Relaxed point defects in AlNC2Si2 (P3m1)

Each is one defect in a periodic cell, named by the atoms that it adds and removes. Nearby atoms may have rearranged, and its site needn't be the most stable one. Unless it was free, the lattice is the bulk crystal's, which may come from another functional.

B in place of one C atom (Al18BC35N18Si36, charge +1, atomic moments summing to 1.2 μB), relaxed in r2SCAN:
108
Lattice="9.2481 0 0 4.6241 8.0091 0 0 0 15.1298" pbc="T T T"
N 3.084 1.772 1.835
N 6.163 1.773 1.837
N 9.243 1.775 1.835
N 4.622 4.436 1.836
N 7.704 4.436 1.835
N 10.787 4.442 1.842
N 6.166 7.092 1.827
N 9.246 7.111 1.841
N 12.332 7.112 1.84
Al 1.541 0.867 2.411
Al 4.63 0.882 2.518
Al 7.702 0.884 2.52
Al 3.082 3.559 2.521
Al 6.166 3.553 2.525
Al 9.247 3.561 2.528
Al 4.619 6.213 2.519
Al 7.715 6.21 2.523
Al 10.791 6.225 2.529
C 4.636 0.883 4.51
C 7.697 0.89 4.51
C 3.084 3.584 4.511
C 6.167 3.563 4.519
C 9.239 3.601 4.515
C 4.618 6.211 4.508
C 7.734 6.2 4.51
C 10.801 6.243 4.519
B 1.516 0.876 4.592
Si 6.173 1.798 5.123
Si 9.18 1.872 5.143
Si 4.635 4.451 5.119
Si 7.71 4.453 5.116
Si 10.787 4.47 5.117
Si 6.194 7.011 5.109
Si 9.255 7.11 5.117
Si 12.34 7.121 5.117
Si 3.181 1.854 5.152
C 6.161 1.781 7.04
C 4.621 4.449 7.04
C 7.703 4.45 7.042
C 10.786 4.452 7.04
C 6.167 7.112 7.045
C 9.246 7.118 7.041
C 12.333 7.122 7.041
C 3.086 1.788 7.051
C 9.236 1.795 7.057
Si 1.535 0.891 7.63
Si 4.63 0.884 7.643
Si 7.702 0.89 7.642
Si 3.078 3.575 7.647
Si 6.166 3.564 7.641
Si 9.247 3.574 7.649
Si 4.621 6.23 7.639
Si 7.714 6.228 7.642
Si 10.793 6.234 7.636
C 1.544 0.893 9.555
C 4.627 0.892 9.561
C 7.708 0.893 9.56
C 3.085 3.564 9.564
C 6.168 3.562 9.561
C 9.251 3.567 9.566
C 4.627 6.233 9.561
C 7.711 6.233 9.564
C 10.794 6.234 9.559
Si 3.082 1.78 10.152
Si 6.166 1.781 10.155
Si 9.248 1.781 10.151
Si 4.626 4.45 10.154
Si 7.706 4.45 10.156
Si 10.789 4.453 10.155
Si 6.166 7.12 10.153
Si 9.25 7.119 10.155
Si 12.331 7.121 10.154
C 3.079 1.776 12.08
C 6.162 1.775 12.08
C 9.246 1.776 12.079
C 4.621 4.445 12.08
C 7.703 4.445 12.081
C 10.787 4.446 12.08
C 6.163 7.115 12.082
C 9.246 7.115 12.08
C 12.328 7.115 12.08
Si 1.541 0.888 12.659
Si 4.624 0.887 12.659
Si 7.707 0.887 12.657
Si 3.082 3.558 12.66
Si 6.165 3.557 12.659
Si 9.249 3.558 12.658
Si 4.622 6.226 12.658
Si 7.709 6.226 12.658
Si 10.79 6.227 12.661
N 1.545 0.887 14.457
N 4.629 0.887 14.453
N 7.709 0.888 14.452
N 3.085 3.559 14.454
N 6.168 3.558 14.452
N 9.252 3.56 14.453
N 4.625 6.226 14.452
N 7.714 6.226 14.452
N 10.794 6.229 14.455
Al 3.089 1.779 15.107
Al 6.168 1.777 15.119
Al 9.245 1.78 15.108
Al 4.627 4.444 15.118
Al 7.708 4.444 15.118
Al 10.791 4.448 15.122
Al 6.168 7.105 15.103
Al 9.251 7.115 15.122
Al 12.332 7.116 15.121

B in place of one C atom (Al38BC75N38Si76, charge -1), relaxed in r2SCAN:
228
Lattice="10.7895 8.0091 0 -1.5414 13.3485 0 3.0827 0 15.1298" pbc="T T T"
Al 1.541 4.446 0.002
Al 4.622 4.448 0.003
Al 0 7.119 0.003
Al 3.082 7.117 0.003
Al 6.166 7.119 0.002
Al 9.25 7.12 0.002
Al 1.541 9.79 0.003
Al 4.623 9.789 0.003
Al 7.708 9.787 0.003
Al 3.08 12.459 0.002
Al 6.165 12.457 0.002
Al 9.25 12.457 0.002
Al 4.622 15.126 0.003
Al 7.706 15.127 0.003
Al 6.165 17.797 0.002
Al 9.247 17.799 0.003
N 1.541 4.446 1.841
N 4.627 4.452 1.842
N 0.001 7.117 1.844
N 3.083 7.117 1.844
N 6.167 7.121 1.844
N 9.251 7.121 1.842
N 1.542 9.785 1.842
N 4.621 9.789 1.844
N 7.703 9.79 1.842
N 10.77 9.8 1.8
N 0 12.436 1.8
N 3.079 12.46 1.841
N 6.162 12.459 1.843
N 9.245 12.461 1.842
N 1.561 15.14 1.799
N 4.628 15.129 1.842
N 7.707 15.128 1.843
N 6.167 17.8 1.843
N 9.247 17.794 1.842
Al 1.542 0.89 2.498
Al 3.083 3.548 2.543
Al 1.542 6.223 2.542
Al 4.626 6.227 2.542
Al 7.713 6.234 2.541
Al 0 8.899 2.541
Al 3.08 8.898 2.542
Al 6.166 8.902 2.542
Al 9.259 8.905 2.543
Al 1.531 11.575 2.543
Al 4.617 11.572 2.542
Al 7.707 11.569 2.541
Al 10.79 11.557 2.543
Al 3.072 14.245 2.542
Al 6.164 14.239 2.542
Al 9.248 14.237 2.542
Al 4.624 16.908 2.541
Al 7.708 16.909 2.542
Al 9.259 19.584 2.543
B 1.54 0.889 4.508
C 3.105 3.591 4.524
C 1.543 6.23 4.524
C 4.631 6.236 4.523
C 7.704 6.23 4.524
C -0.001 8.892 4.524
C 3.085 8.887 4.524
C 6.153 8.902 4.523
C 9.208 8.902 4.524
C 1.556 11.533 4.524
C 4.623 11.566 4.524
C 7.701 11.572 4.524
C 10.765 11.597 4.524
C 3.12 14.244 4.523
C 6.176 14.236 4.524
C 9.243 14.248 4.524
C 4.629 16.91 4.524
C 7.699 16.899 4.524
C 9.234 19.541 4.524
Si 3.104 1.793 5.105
Si 1.539 4.442 5.102
Si 4.631 4.46 5.108
Si 3.086 7.115 5.107
Si 6.166 7.124 5.107
Si 9.254 7.122 5.102
Si 1.546 9.777 5.107
Si 4.617 9.788 5.107
Si 7.692 9.789 5.107
Si 10.765 9.8 5.105
Si -0.001 12.432 5.106
Si 3.076 12.463 5.102
Si 6.162 12.458 5.107
Si 9.241 12.471 5.107
Si 4.637 15.127 5.107
Si 7.706 15.127 5.108
Si 10.79 15.126 5.106
Si 6.166 17.8 5.107
Si 9.24 17.786 5.107
C 1.541 4.445 7.041
C 4.63 4.456 7.043
C 3.085 7.117 7.041
C 6.167 7.122 7.041
C 9.252 7.121 7.041
C 1.543 9.781 7.043
C 4.621 9.789 7.042
C 7.7 9.791 7.043
C 3.08 12.462 7.041
C 6.161 12.461 7.042
C 9.242 12.463 7.042
C 4.631 15.133 7.042
C 7.707 15.128 7.043
C 10.79 15.123 7.041
C 6.17 17.802 7.041
C 9.248 17.791 7.043
C 3.103 1.793 7.061
C 10.769 9.8 7.062
C 10.791 20.445 7.062
Si 1.542 0.89 7.59
Si 3.088 3.56 7.629
Si 6.17 3.563 7.625
Si 1.543 6.223 7.624
Si 4.627 6.231 7.628
Si 7.712 6.234 7.624
Si 3.082 8.896 7.628
Si 6.164 8.901 7.628
Si 9.246 8.903 7.629
Si 1.54 11.564 7.629
Si 4.618 11.57 7.624
Si 7.704 11.57 7.625
Si 10.784 11.568 7.629
Si 3.085 14.244 7.627
Si 6.166 14.24 7.628
Si 9.248 14.238 7.628
Si 7.709 16.908 7.628
Si 10.791 16.903 7.625
Si 9.252 19.573 7.628
C 12.329 8.898 9.549
C 3.082 3.563 9.564
C 6.165 3.559 9.558
C 1.541 6.229 9.559
C 4.624 6.229 9.56
C 7.706 6.229 9.559
C 3.082 8.897 9.561
C 6.164 8.899 9.561
C 9.244 8.897 9.565
C 1.543 11.566 9.564
C 4.623 11.567 9.558
C 7.707 11.568 9.558
C 10.788 11.571 9.564
C 3.085 14.237 9.562
C 6.166 14.237 9.56
C 9.247 14.238 9.561
C 7.705 16.907 9.56
C 10.788 16.907 9.559
C 9.245 19.575 9.564
Si 3.078 1.778 10.139
Si 4.622 4.45 10.145
Si 7.706 4.45 10.144
Si 3.082 7.118 10.145
Si 6.165 7.119 10.146
Si 9.248 7.119 10.148
Si 1.54 9.788 10.146
Si 4.623 9.787 10.145
Si 7.706 9.788 10.147
Si 10.791 9.787 10.141
Si 3.082 12.458 10.145
Si 6.165 12.457 10.143
Si 9.248 12.458 10.147
Si 12.329 12.459 10.146
Si 4.623 15.127 10.144
Si 7.707 15.128 10.146
Si 10.789 15.128 10.145
Si 9.247 17.798 10.147
Si 10.788 20.47 10.14
C 3.082 1.781 12.076
C 4.625 4.452 12.075
C 7.708 4.451 12.076
C 3.083 7.12 12.079
C 6.166 7.119 12.079
C 9.248 7.119 12.081
C 1.541 9.787 12.078
C 4.624 9.788 12.076
C 7.706 9.789 12.081
C 10.788 9.789 12.078
C 3.084 12.457 12.076
C 6.167 12.458 12.073
C 9.248 12.459 12.081
C 12.33 12.461 12.078
C 4.627 15.13 12.075
C 7.708 15.128 12.077
C 10.79 15.128 12.079
C 9.248 17.797 12.08
C 10.788 20.467 12.075
Si 3.083 3.562 12.655
Si 6.166 3.563 12.655
Si 4.624 6.229 12.661
Si 7.708 6.23 12.662
Si 10.79 6.229 12.66
Si 3.083 8.9 12.661
Si 6.165 8.899 12.662
Si 9.249 8.899 12.661
Si 12.329 8.897 12.653
Si 1.539 11.568 12.655
Si 4.627 11.568 12.655
Si 7.707 11.569 12.661
Si 10.791 11.568 12.66
Si 3.083 14.239 12.652
Si 6.168 14.237 12.655
Si 9.249 14.238 12.661
Si 12.331 14.238 12.661
Si 7.706 16.908 12.661
Si 10.79 16.908 12.661
N 3.083 3.565 14.444
N 6.165 3.566 14.443
N 12.325 8.895 14.444
N 4.63 11.564 14.443
N 3.082 14.238 14.44
N 6.171 14.234 14.443
N 12.324 19.574 14.444
N 4.623 6.229 14.454
N 7.706 6.229 14.455
N 10.789 6.228 14.454
N 3.082 8.899 14.454
N 6.165 8.898 14.455
N 9.247 8.899 14.455
N 7.706 11.568 14.454
N 10.789 11.568 14.454
N 9.248 14.238 14.454
N 12.331 14.239 14.454
N 7.706 16.907 14.453
N 10.789 16.907 14.454
Al 3.077 1.782 15.107
Al 3.082 12.452 15.106
Al 4.629 15.131 15.106

B in place of one C atom (Al38BC75N38Si76, atomic moments summing to 0.6 μB), loosely relaxed in r2SCAN:
228
Lattice="10.7895 8.0091 0 -1.5414 13.3485 0 3.0827 0 15.1298" pbc="T T T"
N 1.541 4.446 1.839
N 4.621 4.445 1.841
N 0 7.115 1.84
N 3.084 7.115 1.84
N 6.165 7.118 1.839
N 9.25 7.121 1.837
N 1.543 9.781 1.837
N 4.621 9.789 1.839
N 7.7 9.791 1.837
N 10.762 9.804 1.788
N 0 12.426 1.786
N 3.08 12.46 1.839
N 6.162 12.46 1.839
N 9.242 12.463 1.836
N 1.544 15.129 1.803
N 4.62 15.128 1.84
N 7.703 15.129 1.839
N 6.163 17.799 1.839
N 9.246 17.792 1.837
Al 1.516 0.874 2.444
Al 3.076 3.543 2.528
Al 1.542 6.225 2.534
Al 4.624 6.225 2.532
Al 7.71 6.233 2.532
Al 0.001 8.897 2.531
Al 3.083 8.895 2.534
Al 6.164 8.9 2.531
Al 9.252 8.906 2.525
Al 1.536 11.567 2.525
Al 4.621 11.57 2.533
Al 7.705 11.571 2.532
Al 10.784 11.564 2.526
Al 3.067 14.241 2.53
Al 6.161 14.24 2.532
Al 9.245 14.239 2.533
Al 4.622 16.907 2.533
Al 7.705 16.909 2.531
Al 9.256 19.58 2.522
B 1.518 0.89 4.479
C 3.078 3.557 4.52
C 1.545 6.231 4.519
C 4.629 6.222 4.517
C 7.715 6.235 4.517
C 0.005 8.895 4.517
C 3.091 8.882 4.518
C 6.16 8.897 4.515
C 9.227 8.909 4.511
C 1.578 11.523 4.512
C 4.63 11.565 4.518
C 7.701 11.575 4.518
C 10.763 11.62 4.513
C 3.091 14.234 4.52
C 6.167 14.24 4.518
C 9.24 14.253 4.517
C 4.626 16.906 4.52
C 7.703 16.913 4.516
C 9.254 19.569 4.51
Si 4.634 4.449 5.11
Si 1.534 4.456 5.108
Si 3.09 7.112 5.106
Si 6.173 7.12 5.104
Si 9.265 7.132 5.102
Si 1.556 9.765 5.106
Si 4.623 9.785 5.105
Si 7.697 9.796 5.106
Si 10.755 9.855 5.112
Si 0.054 12.398 5.111
Si 3.093 12.449 5.108
Si 6.165 12.459 5.106
Si 9.234 12.482 5.106
Si 4.637 15.13 5.11
Si 7.708 15.137 5.106
Si 10.788 15.127 5.104
Si 6.17 17.806 5.105
Si 9.254 17.791 5.107
Si 3.133 1.795 5.174
C 1.543 4.451 7.04
C 4.629 4.454 7.038
C 3.087 7.119 7.037
C 6.17 7.122 7.035
C 9.256 7.124 7.035
C 1.546 9.784 7.038
C 4.625 9.789 7.037
C 7.704 9.794 7.036
C 0.013 12.445 7.047
C 3.087 12.46 7.04
C 6.165 12.462 7.038
C 9.244 12.466 7.038
C 4.631 15.131 7.038
C 7.709 15.132 7.036
C 10.791 15.128 7.036
C 6.169 17.802 7.035
C 9.252 17.796 7.036
C 3.105 1.792 7.075
C 10.779 9.808 7.05
Si 1.54 0.893 7.608
Si 3.087 3.572 7.64
Si 6.17 3.562 7.628
Si 1.543 6.232 7.627
Si 4.629 6.234 7.627
Si 7.712 6.234 7.624
Si 3.086 8.898 7.628
Si 6.167 8.901 7.626
Si 9.246 8.905 7.625
Si 1.55 11.563 7.635
Si 4.627 11.568 7.628
Si 7.707 11.572 7.627
Si 10.786 11.579 7.635
Si 3.096 14.237 7.64
Si 6.17 14.24 7.628
Si 9.249 14.242 7.628
Si 7.709 16.91 7.626
Si 10.793 16.906 7.626
Si 9.253 19.576 7.624
C 12.328 8.899 9.547
C 3.082 3.565 9.562
C 6.165 3.56 9.556
C 1.541 6.231 9.557
C 4.625 6.23 9.555
C 7.708 6.23 9.555
C 3.083 8.897 9.557
C 6.166 8.898 9.555
C 9.246 8.899 9.555
C 1.544 11.566 9.561
C 4.625 11.567 9.557
C 7.707 11.569 9.555
C 10.788 11.573 9.561
C 3.086 14.236 9.563
C 6.167 14.238 9.556
C 9.248 14.24 9.557
C 7.707 16.908 9.555
C 10.789 16.908 9.556
C 9.247 19.577 9.553
Si 3.08 1.78 10.14
Si 4.625 4.452 10.146
Si 7.708 4.451 10.143
Si 3.083 7.119 10.146
Si 6.167 7.119 10.144
Si 9.249 7.12 10.144
Si 1.541 9.786 10.145
Si 4.625 9.786 10.144
Si 7.706 9.789 10.144
Si 10.788 9.79 10.141
Si 3.085 12.456 10.148
Si 6.167 12.458 10.143
Si 9.247 12.46 10.148
Si 12.328 12.462 10.149
Si 4.627 15.128 10.146
Si 7.707 15.13 10.145
Si 10.789 15.129 10.145
Si 9.248 17.799 10.144
Si 10.788 20.468 10.141
C 3.081 1.782 12.071
C 4.626 4.452 12.072
C 7.709 4.452 12.073
C 3.084 7.12 12.077
C 6.167 7.119 12.076
C 9.249 7.12 12.076
C 1.542 9.787 12.073
C 4.626 9.787 12.073
C 7.707 9.79 12.076
C 10.788 9.791 12.072
C 3.085 12.456 12.075
C 6.168 12.459 12.071
C 9.248 12.46 12.078
C 12.33 12.462 12.075
C 4.627 15.13 12.074
C 7.709 15.13 12.074
C 10.79 15.129 12.076
C 9.248 17.799 12.076
C 10.789 20.467 12.07
Si 3.083 3.565 12.65
Si 12.327 8.898 12.649
Si 3.083 14.239 12.647
Si 6.167 3.563 12.653
Si 4.625 6.23 12.658
Si 7.709 6.23 12.659
Si 10.79 6.23 12.657
Si 3.084 8.899 12.658
Si 6.167 8.899 12.658
Si 9.248 8.9 12.657
Si 1.538 11.566 12.651
Si 4.629 11.566 12.652
Si 7.708 11.569 12.658
Si 10.79 11.569 12.657
Si 6.169 14.237 12.653
Si 9.249 14.239 12.659
Si 12.331 14.24 12.659
Si 7.707 16.909 12.658
Si 10.79 16.908 12.658
N 3.082 3.567 14.439
N 6.164 3.564 14.442
N 12.322 8.894 14.438
N 4.632 11.562 14.44
N 3.08 14.237 14.437
N 6.169 14.234 14.443
N 12.322 19.572 14.439
N 4.624 6.229 14.451
N 7.707 6.228 14.452
N 10.789 6.229 14.451
N 3.082 8.899 14.451
N 6.166 8.896 14.451
N 9.246 8.899 14.45
N 7.706 11.568 14.451
N 10.789 11.568 14.45
N 9.247 14.238 14.452
N 12.33 14.24 14.452
N 7.705 16.907 14.451
N 10.788 16.907 14.451
Al 3.072 1.785 15.09
Al 4.623 4.448 15.125
Al 7.704 4.447 15.127
Al 3.082 7.119 15.127
Al 6.165 7.117 15.127
Al 9.248 7.119 15.125
Al 12.331 7.12 15.123
Al 4.625 9.787 15.126
Al 7.706 9.788 15.126
Al 10.788 9.788 15.125
Al 3.082 12.446 15.089
Al 6.164 12.458 15.126
Al 9.247 12.458 15.126
Al 12.33 12.459 15.124
Al 4.626 15.129 15.099
Al 7.704 15.126 15.127
Al 10.788 15.128 15.126
Al 9.247 17.798 15.125
Al 12.33 17.797 15.125
